Relaxed structures from a DFT study of the aqueous equilibrium [Zn(H2O)6]²⁺ + C7H6N2 ⇌ [Zn(C7H6N2)(H2O)5]²⁺ + H2O; ligand, in any protonation state: benzimidazole

They can include metastable forms and fragments. Learned potentials proposed many of the starting structures.

A dissolved species (7 C, 16 H, 2 N, 5 O and 1 Zn atoms, charge +2, singlet), relaxed in B3LYP-D4 in a continuum of water:
31
pbc="F F F"
Zn 1.223 -1.145 -0.148
C -1.295 2.153 0.949
C -2.441 2.93 0.756
C -3.283 2.551 -0.288
C -2.99 1.437 -1.106
C -1.847 0.666 -0.909
C -0.991 1.036 0.138
N 0.206 0.48 0.585
C 0.599 1.222 1.61
N -0.26 2.23 1.865
H -2.661 3.789 1.392
H -4.192 3.128 -0.478
H -3.679 1.175 -1.913
H -1.625 -0.194 -1.541
H 1.505 1.058 2.192
O 1.046 -0.604 -2.235
O 1.656 -1.933 1.823
O 2.341 -2.833 -0.891
O 3.129 -0.137 -0.052
O -0.523 -2.41 -0.318
H -0.152 2.92 2.606
H 0.296 -1.042 -2.67
H 0.892 0.345 -2.367
H 0.983 -2.554 2.147
H 2.499 -2.41 1.897
H 2.187 -3.026 -1.83
H 2.165 -3.667 -0.425
H 3.109 0.791 -0.338
H 3.822 -0.556 -0.588
H -1.32 -2.083 0.131
H -0.397 -3.316 0.006

A dissolved species (7 C, 14 H, 2 N, 4 O and 1 Zn atoms, charge +2, singlet), relaxed in B3LYP-D4 in a continuum of water:
28
pbc="F F F"
Zn 1.086 -0.99 -1.158
C -1.737 1.606 0.612
C -2.297 2.189 1.753
C -1.754 1.807 2.978
C -0.694 0.875 3.062
C -0.141 0.296 1.922
C -0.676 0.677 0.684
N -0.351 0.285 -0.613
C -1.173 0.941 -1.422
N -2.015 1.739 -0.739
H -3.117 2.906 1.683
H -2.159 2.236 3.898
H -0.302 0.603 4.044
H 0.675 -0.427 1.984
H -1.182 0.859 -2.508
O 1.501 -2.606 0.056
O 2.209 -0.85 -2.875
O -0.194 -2.246 -2.333
O 2.699 0.065 -0.225
H -2.729 2.333 -1.157
H 1.786 -2.385 0.958
H 0.777 -3.248 0.154
H 1.722 -0.938 -3.711
H 2.763 -0.057 -2.968
H -0.999 -2.537 -1.875
H 0.211 -3.057 -2.683
H 2.537 0.316 0.699
H 3.555 -0.393 -0.22

A dissolved species (7 C, 12 H, 2 N, 3 O and 1 Zn atoms, charge +2, singlet), relaxed in B3LYP-D4 in a continuum of water:
25
pbc="F F F"
Zn -1.509 -0.789 1.117
C 2.148 0.674 -0.29
C 2.903 1.25 -1.316
C 2.232 1.517 -2.508
C 0.859 1.222 -2.669
C 0.111 0.649 -1.644
C 0.777 0.376 -0.443
N 0.321 -0.185 0.75
C 1.361 -0.222 1.577
N 2.467 0.278 1
H 3.962 1.476 -1.186
H 2.78 1.967 -3.339
H 0.375 1.451 -3.622
H -0.951 0.421 -1.765
H 1.339 -0.605 2.596
O -1.981 -2.505 0.158
O -1.922 -1.205 3.044
O -2.857 0.632 0.62
H -3.792 0.368 0.586
H -1.69 -2.569 -0.768
H -2.031 -2.144 3.271
H 3.379 0.348 1.449
H -2.684 -0.743 3.435
H -2.679 1.102 -0.214
H -2.919 -2.765 0.163

A dissolved species (7 C, 16 H, 2 N, 5 O and 1 Zn atoms, charge +2, singlet), relaxed in B3LYP-D4 in a continuum of water:
31
pbc="F F F"
Zn 1.126 -1.132 0.367
C -1.454 2.304 0.305
C -2.479 3.054 -0.279
C -3.036 2.546 -1.45
C -2.585 1.332 -2.016
C -1.565 0.587 -1.429
C -0.993 1.088 -0.25
N 0.026 0.592 0.56
C 0.17 1.462 1.548
N -0.688 2.498 1.442
H -2.821 3.991 0.164
H -3.84 3.097 -1.943
H -3.05 0.969 -2.936
H -1.221 -0.349 -1.871
H 0.889 1.375 2.361
O 0.841 -1.682 2.437
O -0.555 -2.384 -0.153
O 1.689 -0.754 -1.678
O 2.967 -0.181 1.004
O 2.317 -2.934 0.212
H 3.487 -0.689 1.648
H -0.686 -2.508 -1.108
H 3.233 -2.778 -0.07
H -0.078 -1.611 2.742
H 1.8 -1.549 -2.225
H -0.505 -3.281 0.216
H 1.11 -2.593 2.64
H -0.749 3.28 2.091
H 1.965 -3.588 -0.413
H 1.109 -0.167 -2.19
H 3.578 0.003 0.272

A dissolved species with 12 outer waters (7 C, 40 H, 2 N, 17 O and 1 Zn atoms, charge +2, singlet), relaxed in B3LYP-D4 in a continuum of water:
67
pbc="F F F"
Zn 0.464 -0.451 0.007
C -2.803 2.2 1.074
C -4.071 2.743 0.849
C -4.73 2.334 -0.308
C -4.139 1.416 -1.207
C -2.874 0.876 -0.977
C -2.202 1.277 0.186
N -0.955 0.924 0.69
C -0.811 1.597 1.819
N -1.883 2.373 2.093
H -4.519 3.452 1.548
H -5.723 2.731 -0.528
H -4.687 1.127 -2.107
H -2.425 0.172 -1.673
H 0.058 1.548 2.471
O 0.433 0.207 -2.05
O 0.65 -1.233 2.016
O 1.995 -1.931 -0.532
O 2.058 0.915 0.425
O -1.006 -1.972 -0.441
H -1.983 2.973 2.908
H -0.242 -0.303 -2.561
H 0.192 1.171 -2.124
H 0.372 -2.153 2.217
H 1.513 -1.065 2.447
H 2.308 -1.802 -1.455
H 1.622 -2.838 -0.468
H 1.816 1.867 0.309
H 2.861 0.791 -0.142
H -1.677 -1.963 0.292
H -0.573 -2.856 -0.39
O 2.805 -0.79 -2.902
H 2.882 -1.028 -3.838
H 1.943 -0.318 -2.795
O 3.09 -0.139 2.736
H 2.774 0.466 2.025
H 3.273 0.416 3.508
O 4.348 0.531 -1.047
H 3.94 0.069 -1.815
H 4.605 -0.187 -0.423
O 0.524 -4.214 -0.026
H 0.179 -4.261 0.896
H 0.386 -5.086 -0.424
O 4.179 3.305 -1.192
H 4.336 2.338 -1.098
H 4.906 3.73 -0.713
O 1.672 3.527 -0.19
H 2.602 3.593 -0.531
H 1.565 4.234 0.464
O -2.644 -1.901 1.708
H -2.338 -1.117 2.191
H -3.567 -1.68 1.423
O -0.128 2.836 -2.142
H 0.462 3.183 -1.431
H -1.029 2.96 -1.804
O -1.402 -1.519 -3.132
H -0.966 -2.217 -3.644
H -1.41 -1.845 -2.203
O -0.592 -3.688 2.406
H -0.651 -4.154 3.253
H -1.465 -3.262 2.263
O -5.114 -1.125 0.846
H -4.923 -0.425 0.197
H -5.6 -1.798 0.344
O 4.485 -1.593 0.765
H 4.206 -1.126 1.58
H 3.628 -1.844 0.355
